Relaxed structures from a DFT study of an adlayer of acac on Rh(111)

They can include metastable forms and reference structures, such as a clean host or a free molecule. Learned potentials proposed many of the starting structures, and made any amorphous part.

A slab (C25H35O10Rh100), relaxed in rev-vdW-DF2 with the first 50 atoms held:
170
Lattice="13.4753 0 0 -6.7377 11.67 0 0 0 27.5" pbc="T T F"
Rh 0 1.556 6
Rh 2.695 1.556 6
Rh 5.39 1.556 6
Rh 8.085 1.556 6
Rh 10.78 1.556 6
Rh -1.347 3.89 6
Rh 1.348 3.89 6
Rh 4.043 3.89 6
Rh 6.738 3.89 6
Rh 9.433 3.89 6
Rh -2.695 6.224 6
Rh 0 6.224 6
Rh 2.695 6.224 6
Rh 5.39 6.224 6
Rh 8.085 6.224 6
Rh -4.043 8.558 6
Rh -1.347 8.558 6
Rh 1.348 8.558 6
Rh 4.043 8.558 6
Rh 6.738 8.558 6
Rh -5.39 10.892 6
Rh -2.695 10.892 6
Rh 0 10.892 6
Rh 2.695 10.892 6
Rh 5.39 10.892 6
Rh 1.348 0.778 8.2
Rh 4.043 0.778 8.2
Rh 6.738 0.778 8.2
Rh 9.433 0.778 8.2
Rh 12.128 0.778 8.2
Rh 0 3.112 8.2
Rh 2.695 3.112 8.2
Rh 5.39 3.112 8.2
Rh 8.085 3.112 8.2
Rh 10.78 3.112 8.2
Rh -1.347 5.446 8.2
Rh 1.348 5.446 8.2
Rh 4.043 5.446 8.2
Rh 6.738 5.446 8.2
Rh 9.433 5.446 8.2
Rh -2.695 7.78 8.2
Rh 0 7.78 8.2
Rh 2.695 7.78 8.2
Rh 5.39 7.78 8.2
Rh 8.085 7.78 8.2
Rh -4.043 10.114 8.2
Rh -1.347 10.114 8.2
Rh 1.348 10.114 8.2
Rh 4.043 10.114 8.2
Rh 6.738 10.114 8.2
Rh 8.084 0.006 10.339
Rh -1.358 7.007 10.329
Rh 0.01 0.009 10.375
Rh 10.778 0.01 10.361
Rh 1.343 2.33 10.364
Rh 4.024 2.332 10.363
Rh 9.437 2.34 10.369
Rh 12.129 2.327 10.41
Rh 6.734 2.354 10.366
Rh -0.021 4.658 10.358
Rh 2.69 4.697 10.371
Rh 5.387 4.679 10.362
Rh 8.075 4.673 10.393
Rh 10.765 4.661 10.365
Rh 1.348 7.015 10.36
Rh 4.044 7.006 10.417
Rh 6.731 6.996 10.376
Rh 9.412 7.011 10.383
Rh -5.385 9.341 10.386
Rh -2.699 9.347 10.368
Rh 0.014 9.328 10.358
Rh 2.698 9.329 10.366
Rh 5.386 9.333 10.359
Rh -4.04 11.666 10.41
Rh -1.354 11.662 10.363
Rh 8.063 1.531 12.515
Rh 5.401 1.55 12.5
Rh 1.344 3.927 12.493
Rh 4.014 3.875 12.492
Rh -2.69 6.249 12.477
Rh -0.041 6.218 12.478
Rh -1.338 8.556 12.482
Rh 6.73 8.571 12.498
Rh 0.009 10.898 12.504
Rh 2.678 10.905 12.5
Rh 5.379 10.89 12.491
Rh 10.784 1.528 12.573
Rh 2.716 1.556 12.553
Rh -1.358 3.905 12.582
Rh 6.73 3.876 12.56
Rh 9.422 3.879 12.58
Rh 2.683 6.237 12.579
Rh 8.102 6.237 12.574
Rh -4.016 8.569 12.596
Rh 4.072 8.587 12.592
Rh -5.406 10.876 12.579
Rh 0.017 1.581 12.681
Rh 5.37 6.205 12.684
Rh 1.319 8.565 12.684
Rh -2.636 10.887 12.654
O 2.372 1.644 14.6
O 6.44 4.145 14.593
O 2.377 6.663 14.59
O 10.484 1.565 14.681
C 9.489 3.768 14.74
O -1.625 4.188 14.681
O 8.043 6.439 14.669
C 1.402 7.555 14.659
O -3.767 8.59 14.688
C 1.646 8.998 14.748
O 4.04 9.054 14.706
O -5.746 10.751 14.696
C -0.012 1.254 14.808
C 1.167 2.111 14.784
C 5.463 4.999 14.754
C 5.67 6.448 14.788
C -2.676 10.721 14.818
H -3.582 11.358 14.799
C 9.457 2.314 14.867
H 1.576 4.255 14.905
H -0.215 6.109 14.855
H 5.218 1.763 14.983
H 3.855 3.556 14.966
H 8.58 4.235 15.126
C 10.701 4.46 15.132
H 8.031 0.712 15.208
H -0.892 1.734 15.239
C 6.987 6.871 15.206
H 4.836 7.001 15.224
H -0.676 7.805 15.245
C 2.942 9.461 15.189
H 0.805 9.554 15.17
C -6.541 11.559 15.249
C 0.128 7.06 15.305
C -3.098 9.422 15.348
H 7.395 2.379 15.48
C 1.102 3.445 15.489
C 4.252 4.457 15.464
C 8.266 1.724 15.568
H 3.463 5.206 15.571
C -1.579 11.368 15.581
H 0.082 3.741 15.737
H -3.301 6.427 15.711
C 5.033 1.162 15.897
O -0.613 10.723 16.013
H 3.463 11.312 16.113
H 4.011 1.41 16.212
C -2.884 5.522 16.188
H 7.621 8.663 16.152
H 5.714 10.199 16.343
H 1.7 3.335 16.413
H 0.351 6.849 16.37
C 7.134 7.718 16.437
C 2.981 10.362 16.394
H 4.597 4.135 16.466
C 6.289 11.115 16.531
H 8.529 1.637 16.642
H -1.898 5.75 16.61
H 5.768 1.443 16.659
C -2.862 9.081 16.801
H 1.974 10.563 16.778
H 6.167 7.923 16.913
H 12.372 0.217 16.951
H 9.889 5.224 16.98
H -1.809 8.81 16.956
H -3.507 8.248 17.1
H 7.795 7.201 17.15
H 3.589 9.888 17.18
H 7.081 10.873 17.259
H -3.054 9.958 17.438

A slab (C30H42O12Rh100), relaxed in rev-vdW-DF2 with the first 50 atoms held:
184
Lattice="13.4753 0 0 -6.7377 11.67 0 0 0 27.5" pbc="T T F"
Rh 0 1.556 6
Rh 2.695 1.556 6
Rh 5.39 1.556 6
Rh 8.085 1.556 6
Rh 10.78 1.556 6
Rh -1.347 3.89 6
Rh 1.348 3.89 6
Rh 4.043 3.89 6
Rh 6.738 3.89 6
Rh 9.433 3.89 6
Rh -2.695 6.224 6
Rh 0 6.224 6
Rh 2.695 6.224 6
Rh 5.39 6.224 6
Rh 8.085 6.224 6
Rh -4.043 8.558 6
Rh -1.347 8.558 6
Rh 1.348 8.558 6
Rh 4.043 8.558 6
Rh 6.738 8.558 6
Rh -5.39 10.892 6
Rh -2.695 10.892 6
Rh 0 10.892 6
Rh 2.695 10.892 6
Rh 5.39 10.892 6
Rh 1.348 0.778 8.2
Rh 4.043 0.778 8.2
Rh 6.738 0.778 8.2
Rh 9.433 0.778 8.2
Rh 12.128 0.778 8.2
Rh 0 3.112 8.2
Rh 2.695 3.112 8.2
Rh 5.39 3.112 8.2
Rh 8.085 3.112 8.2
Rh 10.78 3.112 8.2
Rh -1.347 5.446 8.2
Rh 1.348 5.446 8.2
Rh 4.043 5.446 8.2
Rh 6.738 5.446 8.2
Rh 9.433 5.446 8.2
Rh -2.695 7.78 8.2
Rh 0 7.78 8.2
Rh 2.695 7.78 8.2
Rh 5.39 7.78 8.2
Rh 8.085 7.78 8.2
Rh -4.043 10.114 8.2
Rh -1.347 10.114 8.2
Rh 1.348 10.114 8.2
Rh 4.043 10.114 8.2
Rh 6.738 10.114 8.2
Rh 0.015 -0.001 10.334
Rh 10.77 0.004 10.332
Rh 12.128 2.33 10.337
Rh 8.07 0.003 10.379
Rh 1.365 2.324 10.384
Rh 4.039 2.345 10.385
Rh 6.731 2.34 10.385
Rh 9.413 2.335 10.372
Rh -2.681 4.665 10.386
Rh -0.017 4.657 10.391
Rh 2.683 4.666 10.378
Rh 5.389 4.667 10.368
Rh 8.084 4.667 10.36
Rh -4.035 7.003 10.386
Rh -1.339 7.002 10.388
Rh 1.343 7.008 10.384
Rh 4.034 6.999 10.366
Rh 6.744 7.009 10.367
Rh -2.692 9.321 10.382
Rh 0.011 9.321 10.388
Rh 2.705 9.333 10.361
Rh 5.395 9.347 10.377
Rh 8.083 9.331 10.413
Rh -4.043 11.665 10.406
Rh -1.351 11.66 10.387
Rh 0.009 1.527 12.499
Rh 5.376 1.522 12.538
Rh 1.327 3.856 12.512
Rh 9.427 3.874 12.497
Rh -0.01 6.234 12.533
Rh 5.398 6.231 12.474
Rh 0.001 10.877 12.543
Rh 2.689 10.921 12.475
Rh 5.37 10.895 12.502
Rh 2.729 1.556 12.592
Rh 8.055 1.564 12.592
Rh 10.733 1.56 12.556
Rh -1.383 3.841 12.614
Rh 6.754 3.937 12.589
Rh 4.036 3.958 12.593
Rh -2.675 6.236 12.559
Rh 2.651 6.197 12.629
Rh 8.099 6.195 12.581
Rh -4.053 8.549 12.562
Rh 6.716 8.548 12.593
Rh 1.397 8.557 12.594
Rh 4.061 8.588 12.557
Rh -2.728 10.849 12.589
Rh -5.405 10.913 12.596
Rh -1.326 8.587 12.664
H 5.469 2.622 14.051
H 4.106 7.714 14.168
C 12.524 0.758 14.254
H 5.263 11.38 14.278
O -0.194 10.492 14.513
C 11.485 1.805 14.551
O -1.605 3.094 14.564
O 1.123 3.815 14.576
O -4.148 8.633 14.65
C -1.201 9.601 14.588
C -2.54 10.355 14.622
O 7.724 1.464 14.657
O 3.015 1.7 14.693
C 5.377 1.67 14.707
C 2.244 5.918 14.697
O -2.754 6.04 14.655
C 8.34 5.972 14.668
O 6.501 8.57 14.717
O 1.815 8.855 14.676
O -5.667 11.276 14.718
O 6.765 4.199 14.815
O 4.025 4.303 14.779
C 4.153 8.704 14.793
H 8.276 7.05 14.917
C 0.263 0.537 15.031
C 1.086 5.021 14.975
C 9.668 5.551 15.145
H 2.062 6.863 15.212
H -2.367 11.288 15.17
C 6.636 1.351 15.301
C 3.359 5.187 15.342
C 7.256 5.225 15.315
C 2.879 9.048 15.34
C -3.569 9.559 15.262
H 10.094 0.411 15.433
C 4.093 1.699 15.355
H -0.05 8.003 15.44
C 5.449 8.893 15.359
C 10.471 1.429 15.608
H 9.607 2.098 15.587
H -0.91 5.525 15.571
C -0.98 8.534 15.646
H -1.808 7.817 15.687
H 0.781 2.335 16.008
C 0.074 5.354 16.035
C 0.481 1.314 16.293
H 10.776 4.142 16.299
C 9.843 4.711 16.383
H 9.002 4.025 16.549
H 5.995 6.473 16.473
H 10.936 1.477 16.614
H 0.352 6.24 16.62
H -0.875 9.027 16.637
C 6.815 0.88 16.725
H -0.036 4.478 16.696
C 6.77 5.712 16.654
C 5.704 9.457 16.739
C 2.642 9.572 16.74
C -3.872 9.724 16.725
H 7.788 0.382 16.801
C 3.518 5.419 16.828
H 1.572 9.785 16.841
H 5.378 10.508 16.799
H -4.516 10.608 16.845
H 1.27 0.851 16.895
H -0.449 1.387 16.877
C 3.924 1.83 16.854
H 6.781 9.419 16.93
H 3.214 10.486 16.946
H 6.026 0.181 17.032
H 2.985 2.362 17.046
H 3.791 6.469 17.02
H -4.402 8.84 17.106
H 6.338 4.89 17.238
H 7.576 6.201 17.217
H 3.86 0.843 17.339
H 4.756 2.379 17.311
H 4.266 4.752 17.264
H 2.547 5.251 17.323
H 9.91 5.388 17.255
H -2.95 9.886 17.302
H 6.808 1.738 17.419
H 2.935 8.824 17.495
H 5.167 8.905 17.525

A slab (C30H42O12Rh100), relaxed in rev-vdW-DF2 with the first 50 atoms held:
184
Lattice="13.4753 0 0 -6.7377 11.67 0 0 0 27.5" pbc="T T F"
Rh 0 1.556 6
Rh 2.695 1.556 6
Rh 5.39 1.556 6
Rh 8.085 1.556 6
Rh 10.78 1.556 6
Rh -1.347 3.89 6
Rh 1.348 3.89 6
Rh 4.043 3.89 6
Rh 6.738 3.89 6
Rh 9.433 3.89 6
Rh -2.695 6.224 6
Rh 0 6.224 6
Rh 2.695 6.224 6
Rh 5.39 6.224 6
Rh 8.085 6.224 6
Rh -4.043 8.558 6
Rh -1.347 8.558 6
Rh 1.348 8.558 6
Rh 4.043 8.558 6
Rh 6.738 8.558 6
Rh -5.39 10.892 6
Rh -2.695 10.892 6
Rh 0 10.892 6
Rh 2.695 10.892 6
Rh 5.39 10.892 6
Rh 1.348 0.778 8.2
Rh 4.043 0.778 8.2
Rh 6.738 0.778 8.2
Rh 9.433 0.778 8.2
Rh 12.128 0.778 8.2
Rh 0 3.112 8.2
Rh 2.695 3.112 8.2
Rh 5.39 3.112 8.2
Rh 8.085 3.112 8.2
Rh 10.78 3.112 8.2
Rh -1.347 5.446 8.2
Rh 1.348 5.446 8.2
Rh 4.043 5.446 8.2
Rh 6.738 5.446 8.2
Rh 9.433 5.446 8.2
Rh -2.695 7.78 8.2
Rh 0 7.78 8.2
Rh 2.695 7.78 8.2
Rh 5.39 7.78 8.2
Rh 8.085 7.78 8.2
Rh -4.043 10.114 8.2
Rh -1.347 10.114 8.2
Rh 1.348 10.114 8.2
Rh 4.043 10.114 8.2
Rh 6.738 10.114 8.2
Rh 4.047 2.346 10.349
Rh 6.744 6.999 10.348
Rh 2.715 0.006 10.404
Rh 5.396 0.009 10.363
Rh -1.328 2.318 10.366
Rh 1.364 2.333 10.402
Rh 6.748 2.342 10.379
Rh 9.419 2.324 10.386
Rh 0.008 4.661 10.355
Rh 2.692 4.676 10.379
Rh 5.4 4.679 10.374
Rh 8.094 4.671 10.376
Rh 10.77 4.662 10.364
Rh -4.053 7.02 10.378
Rh -1.355 6.996 10.367
Rh 1.335 7.003 10.386
Rh 4.041 6.995 10.406
Rh -5.396 9.345 10.351
Rh -2.711 9.333 10.381
Rh -0.008 9.332 10.355
Rh 2.683 9.326 10.405
Rh 5.378 9.336 10.367
Rh 1.365 11.658 10.387
Rh 4.035 11.662 10.358
Rh 6.732 11.667 10.372
Rh 5.381 1.53 12.539
Rh 10.781 1.568 12.49
Rh -1.366 3.871 12.486
Rh 4.056 3.92 12.494
Rh -2.724 6.211 12.495
Rh -0.04 6.214 12.53
Rh 2.675 6.242 12.543
Rh 6.734 8.545 12.471
Rh -5.41 10.912 12.515
Rh 0 10.87 12.473
Rh 5.396 10.876 12.518
Rh 8.048 1.522 12.584
Rh 0.003 1.572 12.583
Rh 2.744 1.609 12.582
Rh 1.344 3.91 12.639
Rh 6.763 3.897 12.597
Rh 9.456 3.874 12.595
Rh 5.415 6.222 12.591
Rh 8.093 6.191 12.648
Rh -1.387 8.54 12.588
Rh 4.048 8.538 12.552
Rh -4.095 8.561 12.583
Rh 1.279 8.58 12.579
Rh -2.661 10.863 12.578
Rh 2.721 10.884 12.733
H 5.478 2.5 14.115
H -4.507 11.386 14.26
O 6.118 6.48 14.531
C 7.08 4.299 14.636
C 7.297 5.821 14.611
O -0.36 5.868 14.587
O 2.407 6.328 14.646
O 4.037 8.413 14.637
O 5.183 10.945 14.553
O 7.679 1.248 14.686
O 0.171 1.467 14.682
O 3.01 1.695 14.719
O 9.363 3.656 14.701
C -1.528 8.4 14.665
O 0.885 8.548 14.733
O -4.601 8.868 14.658
C -5.481 11.037 14.7
C 3.966 11.399 14.737
C 5.35 1.544 14.773
C 1.346 4.193 14.832
C 2.85 10.47 14.819
O -2.458 10.625 14.778
H -2.094 7.482 14.932
H 11.248 1.813 14.957
C 0.007 4.732 15.031
C 2.452 5.122 15.031
C -5.465 9.697 15.136
H 6.156 4.105 15.202
C 0.549 0.458 15.33
C 6.562 1.027 15.273
H 1.503 3.214 15.287
C 8.24 3.678 15.267
C -0.172 8.237 15.31
C 3.327 9.177 15.314
C -2.255 9.531 15.335
H 1.986 10.879 15.338
C 10.594 1.06 15.42
H 9.564 1.403 15.423
C 4.064 1.518 15.398
H 8.5 7.352 15.56
H 4.011 3.771 15.7
H -1.977 4.265 15.72
H 9.155 5.737 15.742
C 8.224 6.315 15.714
H 6.467 8.325 15.699
H 4.393 5.519 15.824
C 3.606 4.76 15.933
C -0.933 4.072 16.004
H -0.751 2.996 16.062
C 7.018 9.171 16.143
H 0.097 10.757 16.08
H 6.295 9.936 16.428
C 6.672 0.106 16.466
H 10.93 0.924 16.468
C 8.172 3.297 16.726
H 7.699 6.215 16.686
C -0.052 7.714 16.725
C 0.398 0.547 16.834
H 0.844 7.083 16.789
C 3.209 8.885 16.785
C -2.726 9.367 16.765
C 3.844 1.452 16.895
H 3.191 7.8 16.949
H 8.955 2.579 16.992
H 7.18 2.901 16.984
H -0.751 4.513 17.003
H 3.248 4.731 16.98
H -0.939 7.142 17.021
H -3.03 8.33 16.962
H 7.542 8.795 17.038
H -3.574 10.038 16.951
H 5.791 0.088 17.109
H 12.833 0.341 17.128
H 7.559 0.378 17.057
H 0.628 1.575 17.149
H 2.947 2.038 17.134
H 3.653 0.416 17.21
H 2.327 9.363 17.229
H 8.323 4.209 17.326
H 4.107 9.292 17.283
H 0.076 8.551 17.433
H -5.683 11.517 17.363
H 4.693 1.849 17.466
H -1.919 9.624 17.47

A slab (C30H42O12Rh100), relaxed in rev-vdW-DF2 with the first 50 atoms held:
184
Lattice="13.4753 0 0 -6.7377 11.67 0 0 0 27.5" pbc="T T F"
Rh 0 1.556 6
Rh 2.695 1.556 6
Rh 5.39 1.556 6
Rh 8.085 1.556 6
Rh 10.78 1.556 6
Rh -1.347 3.89 6
Rh 1.348 3.89 6
Rh 4.043 3.89 6
Rh 6.738 3.89 6
Rh 9.433 3.89 6
Rh -2.695 6.224 6
Rh 0 6.224 6
Rh 2.695 6.224 6
Rh 5.39 6.224 6
Rh 8.085 6.224 6
Rh -4.043 8.558 6
Rh -1.347 8.558 6
Rh 1.348 8.558 6
Rh 4.043 8.558 6
Rh 6.738 8.558 6
Rh -5.39 10.892 6
Rh -2.695 10.892 6
Rh 0 10.892 6
Rh 2.695 10.892 6
Rh 5.39 10.892 6
Rh 1.348 0.778 8.2
Rh 4.043 0.778 8.2
Rh 6.738 0.778 8.2
Rh 9.433 0.778 8.2
Rh 12.128 0.778 8.2
Rh 0 3.112 8.2
Rh 2.695 3.112 8.2
Rh 5.39 3.112 8.2
Rh 8.085 3.112 8.2
Rh 10.78 3.112 8.2
Rh -1.347 5.446 8.2
Rh 1.348 5.446 8.2
Rh 4.043 5.446 8.2
Rh 6.738 5.446 8.2
Rh 9.433 5.446 8.2
Rh -2.695 7.78 8.2
Rh 0 7.78 8.2
Rh 2.695 7.78 8.2
Rh 5.39 7.78 8.2
Rh 8.085 7.78 8.2
Rh -4.043 10.114 8.2
Rh -1.347 10.114 8.2
Rh 1.348 10.114 8.2
Rh 4.043 10.114 8.2
Rh 6.738 10.114 8.2
Rh -1.349 6.987 10.337
Rh 6.745 7.005 10.348
Rh 0.019 9.333 10.348
Rh 2.693 9.323 10.341
Rh 8.093 0.017 10.353
Rh -1.344 2.328 10.351
Rh 1.357 2.316 10.404
Rh 4.04 2.349 10.371
Rh 6.738 2.358 10.378
Rh 9.424 2.352 10.386
Rh -2.681 4.666 10.413
Rh -0.005 4.67 10.416
Rh 2.69 4.671 10.395
Rh 5.387 4.679 10.385
Rh 8.094 4.683 10.386
Rh 1.347 6.995 10.394
Rh 4.025 6.994 10.384
Rh 9.423 6.989 10.381
Rh -5.381 9.34 10.38
Rh -2.684 9.322 10.378
Rh 5.388 9.325 10.367
Rh 6.728 11.649 10.389
Rh -4.031 11.662 10.404
Rh -1.35 11.667 10.374
Rh 4.041 11.66 10.367
Rh -0.016 1.505 12.541
Rh 5.396 1.515 12.519
Rh 10.76 1.558 12.469
Rh 1.341 3.893 12.542
Rh 5.377 6.269 12.497
Rh -1.283 8.562 12.473
Rh 4.029 8.562 12.537
Rh 6.764 8.566 12.489
Rh 0.011 10.889 12.474
Rh 2.674 10.953 12.502
Rh 2.746 1.541 12.581
Rh 8.049 1.582 12.581
Rh -1.348 3.857 12.603
Rh 4.03 3.923 12.56
Rh 6.763 3.943 12.602
Rh 9.434 3.922 12.587
Rh -2.733 6.245 12.607
Rh -0.042 6.261 12.591
Rh -4.022 8.546 12.579
Rh -2.665 10.839 12.591
Rh -5.395 10.877 12.59
Rh 5.356 10.871 12.58
Rh 2.651 6.211 12.686
Rh 8.023 6.263 12.744
Rh 1.412 8.61 12.66
H 5.559 2.513 14.075
O -1.036 7.596 14.296
O 2.197 10.686 14.444
H 0.819 2.064 14.544
O 5.737 6.486 14.468
C -2.315 7.115 14.497
C -3.379 8.216 14.534
O 1.2 3.913 14.628
C 7.036 4.472 14.639
C 3.622 8.774 14.56
C 2.196 9.341 14.574
C -0.03 1.367 14.69
O 7.774 1.433 14.682
C 5.423 1.532 14.69
O 3.052 1.571 14.694
O -1.439 3.271 14.653
O 9.334 3.836 14.682
O 4.105 4.108 14.693
C 7.002 6.016 14.652
O -2.569 10.494 14.728
O 5.169 10.615 14.72
O -5.522 11.001 14.722
C 2.511 5.884 14.83
H 3.691 7.798 15.036
C 12.261 2.09 15.088
H -4.241 7.801 15.053
H 6.136 4.113 15.159
C 1.419 4.981 15.241
C 4.57 9.656 15.248
C 0.546 0.187 15.347
C 6.67 1.167 15.267
C 4.137 1.538 15.34
C 8.237 3.94 15.277
C 3.691 5.117 15.302
C -2.963 9.437 15.258
H 10.255 1.435 15.421
H -1.641 5.282 15.398
H 2.418 6.792 15.426
H 0.289 9.486 15.521
C -2.336 6.098 15.612
H 0.954 7.864 15.628
H 10.155 5.644 15.725
C 1.219 8.921 15.662
H 7.474 7.795 15.775
C 7.542 6.704 15.902
C 11.187 1.552 16.001
H 8.566 6.422 16.167
H 11.428 0.588 16.451
C 6.8 0.435 16.581
C 0.715 5.209 16.551
H 0.253 6.205 16.574
H -2.049 6.582 16.568
H 1.06 11.652 16.621
H -0.055 4.444 16.706
C 4.218 5.393 16.689
H 1.633 9.167 16.661
C 4.807 9.375 16.712
H -0.703 11.322 16.671
C 3.995 1.685 16.839
H 10.994 2.306 16.78
C 8.241 3.613 16.754
H 5.211 4.95 16.824
H 6.895 6.426 16.755
H 5.489 8.511 16.784
C -2.966 9.363 16.766
C 0.62 0.107 16.851
H 8.648 2.606 16.907
H 4.261 6.472 16.886
H 3.047 2.202 17.043
H -3.845 8.812 17.131
H -2.071 8.803 17.09
H 1.495 0.703 17.154
H 7.237 3.679 17.193
H 3.866 9.095 17.209
H 5.263 10.227 17.227
H -2.938 10.363 17.215
H -5.953 10.741 17.175
H 3.974 0.707 17.343
H 4.822 2.267 17.268
H 8.902 4.322 17.279
H -0.253 0.54 17.352
H 6.684 1.121 17.435
H 3.538 4.944 17.434
H 1.441 5.174 17.381

A slab (C30H42O12Rh100), relaxed in rev-vdW-DF2 with the first 50 atoms held:
184
Lattice="13.4753 0 0 -6.7377 11.67 0 0 0 27.5" pbc="T T F"
Rh 0 1.556 6
Rh 2.695 1.556 6
Rh 5.39 1.556 6
Rh 8.085 1.556 6
Rh 10.78 1.556 6
Rh -1.347 3.89 6
Rh 1.348 3.89 6
Rh 4.043 3.89 6
Rh 6.738 3.89 6
Rh 9.433 3.89 6
Rh -2.695 6.224 6
Rh 0 6.224 6
Rh 2.695 6.224 6
Rh 5.39 6.224 6
Rh 8.085 6.224 6
Rh -4.043 8.558 6
Rh -1.347 8.558 6
Rh 1.348 8.558 6
Rh 4.043 8.558 6
Rh 6.738 8.558 6
Rh -5.39 10.892 6
Rh -2.695 10.892 6
Rh 0 10.892 6
Rh 2.695 10.892 6
Rh 5.39 10.892 6
Rh 1.348 0.778 8.2
Rh 4.043 0.778 8.2
Rh 6.738 0.778 8.2
Rh 9.433 0.778 8.2
Rh 12.128 0.778 8.2
Rh 0 3.112 8.2
Rh 2.695 3.112 8.2
Rh 5.39 3.112 8.2
Rh 8.085 3.112 8.2
Rh 10.78 3.112 8.2
Rh -1.347 5.446 8.2
Rh 1.348 5.446 8.2
Rh 4.043 5.446 8.2
Rh 6.738 5.446 8.2
Rh 9.433 5.446 8.2
Rh -2.695 7.78 8.2
Rh 0 7.78 8.2
Rh 2.695 7.78 8.2
Rh 5.39 7.78 8.2
Rh 8.085 7.78 8.2
Rh -4.043 10.114 8.2
Rh -1.347 10.114 8.2
Rh 1.348 10.114 8.2
Rh 4.043 10.114 8.2
Rh 6.738 10.114 8.2
Rh 4.047 2.345 10.347
Rh 6.743 6.999 10.348
Rh 2.715 0.006 10.406
Rh 5.396 0.007 10.364
Rh -1.328 2.317 10.366
Rh 1.364 2.333 10.402
Rh 6.747 2.342 10.379
Rh 9.419 2.324 10.386
Rh 0.008 4.66 10.356
Rh 2.691 4.674 10.378
Rh 5.399 4.679 10.373
Rh 8.093 4.671 10.377
Rh 10.77 4.661 10.366
Rh -1.355 6.995 10.368
Rh 1.335 7.003 10.381
Rh 4.042 6.995 10.404
Rh 9.421 7.019 10.379
Rh -5.396 9.344 10.351
Rh -2.711 9.331 10.382
Rh -0.007 9.331 10.355
Rh 2.683 9.326 10.406
Rh 5.378 9.335 10.366
Rh 1.365 11.658 10.388
Rh 4.035 11.662 10.357
Rh 6.732 11.666 10.372
Rh 5.38 1.527 12.541
Rh 10.78 1.569 12.489
Rh -1.368 3.874 12.489
Rh 4.053 3.917 12.49
Rh -2.723 6.21 12.497
Rh -0.034 6.213 12.524
Rh 2.674 6.236 12.537
Rh 6.733 8.543 12.471
Rh -5.41 10.91 12.516
Rh 0.001 10.867 12.474
Rh 5.396 10.874 12.517
Rh 8.046 1.522 12.585
Rh 0.002 1.569 12.582
Rh 2.744 1.609 12.584
Rh 1.34 3.907 12.646
Rh 6.759 3.895 12.596
Rh 9.453 3.875 12.597
Rh 5.41 6.219 12.591
Rh -1.382 8.539 12.59
Rh 4.048 8.537 12.552
Rh -4.094 8.558 12.585
Rh 1.284 8.578 12.58
Rh -2.661 10.86 12.58
Rh 8.088 6.19 12.652
Rh 2.721 10.885 12.736
H 5.472 2.492 14.122
H -4.511 11.384 14.261
O 6.099 6.467 14.534
O 5.173 10.944 14.548
C 7.066 4.293 14.636
C 7.28 5.815 14.614
O -0.278 5.9 14.586
O 2.584 6.227 14.64
O 4.035 8.417 14.638
O 7.674 1.242 14.687
O 0.167 1.459 14.679
O 3.008 1.701 14.724
O 9.35 3.655 14.702
C -1.505 8.398 14.668
O 0.913 8.501 14.732
O -4.604 8.861 14.659
C -5.485 11.031 14.703
C 3.954 11.399 14.727
C 5.346 1.54 14.783
C 1.373 4.169 14.838
C 2.841 10.467 14.819
O -2.458 10.612 14.783
H 11.229 1.817 14.93
H -2.071 7.476 14.926
C 0.038 4.734 14.998
C 2.479 5.073 15.134
C -5.469 9.69 15.136
H 6.14 4.102 15.2
C 0.54 0.45 15.33
C 6.559 1.022 15.279
H 1.479 3.188 15.303
C 8.226 3.673 15.268
C -0.15 8.222 15.315
C 3.325 9.179 15.316
C -2.244 9.521 15.339
H 1.977 10.876 15.34
C 10.584 1.062 15.405
H 9.552 1.402 15.418
C 4.059 1.509 15.404
H -1.98 4.286 15.605
H 8.486 7.347 15.561
H 9.137 5.731 15.746
C 8.207 6.31 15.716
H 6.46 8.318 15.692
H 4.085 3.845 15.846
C -0.949 4.078 15.926
H -0.783 3 15.988
C 7.009 9.163 16.139
H 0.083 10.75 16.086
C 3.496 4.708 16.186
H 4.183 5.554 16.325
H 10.935 0.935 16.449
H 6.285 9.928 16.42
C 6.676 0.102 16.472
C 8.16 3.292 16.727
H 7.682 6.213 16.688
C -0.039 7.72 16.738
C 0.374 0.538 16.832
H 0.859 7.094 16.821
C 3.214 8.892 16.79
C -2.722 9.345 16.766
C 3.83 1.404 16.897
H -0.801 4.515 16.933
H -3.581 10.004 16.948
H 7.574 0.365 17.05
H 8.946 2.575 16.993
H 7.17 2.893 16.985
H -0.925 7.144 17.033
H 3.202 7.808 16.959
H -3.016 8.304 16.957
H 7.529 8.788 17.036
H 5.805 0.095 17.13
H 12.812 0.304 17.117
H 0.572 1.573 17.147
H 2.907 1.943 17.141
H 3.012 4.425 17.135
H 3.684 0.354 17.189
H 2.331 9.367 17.234
H 8.309 4.204 17.327
H 4.111 9.306 17.283
H 0.074 8.565 17.438
H -5.694 11.526 17.369
H 4.657 1.825 17.485
H -1.925 9.61 17.478
